Relaxed structures: Fm-3m CdF2(111) on I4/mmm K2HgO2(001)

6 cells of CdF2(111) on 5 of K2HgO2(001), with [10-1] along [010]; the film is strained by +1.4% and −2.4% in the plane and +0.9% along its normal. The learned potential PET-MAD placed the film on the substrate, for up to three pairs of terminations. DFT then relaxed up to 6 Å on each side of the interface, with the rest of the substrate held and the rest of the film rigid, and the same atoms of each slab alone.

The interface (36 Cd, 72 F, 15 Hg, 30 K and 30 O atoms), relaxed in r2SCAN+rVV10:
183
Lattice="3.856 0 0 0 19.2798 0 0 0 51.84" pbc="T T F"
K 1.935 1.931 6.563
K 1.935 5.787 6.563
K 1.935 9.643 6.563
K 1.935 13.499 6.563
K 1.935 17.355 6.563
O 0.008 0.003 6.984
O 0.008 3.859 6.984
O 0.008 7.715 6.984
O 0.008 11.571 6.984
O 0.008 15.427 6.984
Hg 0.004 0.003 8.959
Hg 0.004 3.859 8.959
Hg 0.004 7.715 8.959
Hg 0.004 11.571 8.959
Hg 0.004 15.427 8.959
O 3.851 -0.001 10.93
O 3.851 3.855 10.93
O 3.851 7.711 10.93
O 3.851 11.567 10.93
O 3.851 15.423 10.93
K 1.928 1.928 11.315
K 1.928 5.784 11.315
K 1.928 9.64 11.315
K 1.928 13.496 11.315
K 1.928 17.352 11.315
K 0 0 13.554
K 0 3.856 13.554
K 0 7.712 13.554
K 0 11.568 13.554
K 0 15.424 13.554
O 1.928 1.928 13.945
O 1.928 5.784 13.945
O 1.928 9.64 13.945
O 1.928 13.496 13.945
O 1.928 17.352 13.945
Hg 1.928 1.928 15.932
Hg 1.928 5.784 15.932
Hg 1.928 9.64 15.932
Hg 1.928 13.496 15.932
Hg 1.928 17.352 15.932
O 1.928 1.928 17.918
O 1.928 5.784 17.918
O 1.928 9.64 17.918
O 1.928 13.496 17.918
O 1.928 17.352 17.918
K 0 0 18.309
K 0 3.856 18.309
K 0 7.712 18.309
K 0 11.568 18.309
K 0 15.424 18.309
K 1.928 1.928 20.548
K 1.928 5.784 20.548
K 1.928 9.64 20.548
K 1.928 13.496 20.548
K 1.928 17.352 20.548
O 3.855 0.001 20.945
O 0 7.712 20.948
O 3.855 11.567 20.946
O 0.001 15.423 20.942
O 0 3.857 20.954
Hg 0.012 0.003 22.918
Hg 3.844 3.862 22.926
Hg 0.017 7.707 22.92
Hg 0 11.555 22.917
Hg 3.851 15.414 22.914
O 0.018 0.002 24.877
O 3.843 3.86 24.887
O 0.022 7.702 24.882
O 0.008 11.547 24.879
O 3.846 15.407 24.875
K 1.963 1.94 25.427
K 1.932 5.792 25.407
K 1.923 9.625 25.354
K 1.969 13.465 25.358
K 1.879 17.332 25.388
F 2.901 6.681 27.93
F 1.065 9.945 27.932
F 2.92 13.215 27.946
F 2.903 0.333 28.001
F 1.097 3.47 27.959
F 1.078 16.441 27.974
Cd 2.976 4.582 28.815
Cd 1.008 7.81 28.783
Cd 2.973 11.06 28.781
Cd 1.018 14.296 28.821
Cd 1.017 1.392 28.87
Cd 2.972 17.496 28.861
F 2.963 8.883 29.526
F 1.022 12.12 29.54
F 2.981 2.462 29.614
F 1.013 5.659 29.556
F 2.971 15.34 29.583
F 1.015 18.537 29.622
F 2.951 4.664 31.135
F 1.033 7.868 31.105
F 2.954 11.078 31.103
F 1.036 14.292 31.131
F 1.04 1.445 31.17
F 2.952 17.507 31.166
Cd 1.027 5.732 31.933
Cd 2.958 8.937 31.919
Cd 1.029 12.143 31.927
Cd 2.962 2.52 31.96
Cd 2.96 15.355 31.95
Cd 1.029 18.576 31.967
F 2.96 0.364 32.724
F 1.03 3.588 32.717
F 2.958 6.798 32.703
F 1.03 9.999 32.696
F 2.959 13.202 32.703
F 1.029 16.417 32.717
F 2.958 2.552 34.264
F 1.03 5.766 34.264
F 2.958 8.979 34.264
F 1.03 12.192 34.264
F 2.958 15.405 34.264
F 1.03 18.619 34.264
Cd 2.957 0.4 35.056
Cd 1.029 3.613 35.056
Cd 2.957 6.827 35.056
Cd 1.029 10.04 35.056
Cd 2.957 13.253 35.056
Cd 1.029 16.466 35.056
F 1.03 1.461 35.846
F 2.958 4.675 35.846
F 1.03 7.888 35.846
F 2.958 11.101 35.846
F 1.03 14.314 35.846
F 2.958 17.528 35.846
F 2.958 0.41 37.398
F 1.03 3.623 37.398
F 2.958 6.837 37.398
F 1.03 10.05 37.398
F 2.958 13.263 37.398
F 1.03 16.477 37.398
Cd 1.029 1.471 38.19
Cd 2.957 4.684 38.19
Cd 1.029 7.898 38.19
Cd 2.957 11.111 38.19
Cd 1.029 14.324 38.19
Cd 2.957 17.538 38.19
F 2.958 2.532 38.98
F 1.03 5.746 38.98
F 2.958 8.959 38.98
F 1.03 12.172 38.98
F 2.958 15.385 38.98
F 1.03 18.599 38.98
F 1.031 1.509 40.519
F 2.959 4.722 40.519
F 1.031 7.936 40.519
F 2.959 11.149 40.519
F 1.031 14.362 40.519
F 2.959 17.576 40.519
Cd 2.959 2.576 41.311
Cd 1.031 5.79 41.311
Cd 2.959 9.003 41.311
Cd 1.031 12.216 41.311
Cd 2.959 15.43 41.311
Cd 1.031 18.643 41.311
F 2.959 0.428 42.084
F 1.031 3.642 42.084
F 2.959 6.855 42.084
F 1.031 10.068 42.084
F 2.959 13.282 42.084
F 1.031 16.495 42.084
F 2.96 2.617 43.629
F 1.032 5.83 43.629
F 2.96 9.044 43.629
F 1.032 12.257 43.629
F 2.96 15.47 43.629
F 1.032 18.684 43.629
Cd 2.962 0.473 44.434
Cd 1.034 3.686 44.434
Cd 2.962 6.9 44.434
Cd 1.034 10.113 44.434
Cd 2.962 13.326 44.434
Cd 1.034 16.54 44.434
F 1.031 1.558 45.23
F 2.959 4.771 45.23
F 1.031 7.984 45.23
F 2.959 11.198 45.23
F 1.031 14.411 45.23
F 2.959 17.624 45.23

The strained slab of Fm-3m CdF2(111) alone (36 Cd and 72 F atoms), relaxed in r2SCAN+rVV10:
108
Lattice="3.856 0 0 0 19.2798 0 0 0 30.24" pbc="T T F"
F 2.961 0.312 6.524
F 1.033 3.526 6.524
F 2.961 6.739 6.524
F 1.033 9.952 6.524
F 2.961 13.165 6.524
F 1.033 16.379 6.524
Cd 1.033 1.397 7.318
Cd 2.961 4.61 7.318
Cd 1.033 7.823 7.317
Cd 2.961 11.036 7.318
Cd 1.033 14.25 7.318
Cd 2.961 17.463 7.318
F 2.961 2.463 8.1
F 1.033 5.677 8.1
F 2.96 8.89 8.1
F 1.033 12.104 8.1
F 2.961 15.317 8.1
F 1.032 18.53 8.1
F 1.034 1.437 9.651
F 2.962 4.65 9.651
F 1.034 7.863 9.651
F 2.962 11.076 9.651
F 1.034 14.29 9.651
F 2.963 17.503 9.651
Cd 2.962 2.503 10.436
Cd 1.034 5.716 10.436
Cd 2.962 8.929 10.436
Cd 1.034 12.143 10.436
Cd 2.962 15.356 10.436
Cd 1.034 18.569 10.436
F 2.962 0.355 11.219
F 1.034 3.568 11.219
F 2.962 6.782 11.219
F 1.034 9.995 11.218
F 2.962 13.208 11.219
F 1.034 16.422 11.218
F 2.96 2.545 12.762
F 1.032 5.758 12.762
F 2.96 8.972 12.762
F 1.032 12.185 12.762
F 2.96 15.398 12.762
F 1.032 18.611 12.762
Cd 2.959 0.393 13.553
Cd 1.032 3.606 13.553
Cd 2.959 6.819 13.553
Cd 1.032 10.033 13.553
Cd 2.959 13.246 13.553
Cd 1.032 16.459 13.553
F 1.032 1.454 14.344
F 2.96 4.667 14.344
F 1.032 7.88 14.344
F 2.96 11.094 14.344
F 1.032 14.307 14.344
F 2.96 17.52 14.344
F 2.96 0.403 15.896
F 1.032 3.616 15.896
F 2.96 6.829 15.896
F 1.032 10.043 15.896
F 2.96 13.256 15.896
F 1.032 16.469 15.896
Cd 1.032 1.464 16.688
Cd 2.959 4.677 16.688
Cd 1.032 7.89 16.688
Cd 2.959 11.104 16.688
Cd 1.032 14.317 16.688
Cd 2.959 17.53 16.688
F 2.96 2.525 17.478
F 1.032 5.738 17.478
F 2.96 8.952 17.478
F 1.032 12.165 17.478
F 2.96 15.378 17.478
F 1.032 18.591 17.478
F 1.033 1.502 19.017
F 2.961 4.715 19.017
F 1.033 7.928 19.017
F 2.961 11.142 19.017
F 1.033 14.355 19.017
F 2.961 17.568 19.017
Cd 2.961 2.569 19.809
Cd 1.033 5.782 19.809
Cd 2.961 8.996 19.809
Cd 1.033 12.209 19.809
Cd 2.961 15.422 19.809
Cd 1.033 18.636 19.809
F 2.961 0.421 20.582
F 1.033 3.635 20.582
F 2.961 6.848 20.582
F 1.033 10.061 20.582
F 2.961 13.274 20.582
F 1.033 16.488 20.582
F 2.962 2.61 22.126
F 1.034 5.823 22.126
F 2.962 9.036 22.126
F 1.034 12.25 22.126
F 2.962 15.463 22.126
F 1.034 18.676 22.126
Cd 2.964 0.466 22.932
Cd 1.036 3.679 22.932
Cd 2.964 6.893 22.932
Cd 1.036 10.106 22.932
Cd 2.964 13.319 22.932
Cd 1.036 16.532 22.932
F 1.033 1.55 23.728
F 2.961 4.764 23.728
F 1.033 7.977 23.728
F 2.961 11.19 23.728
F 1.033 14.404 23.728
F 2.961 17.617 23.728
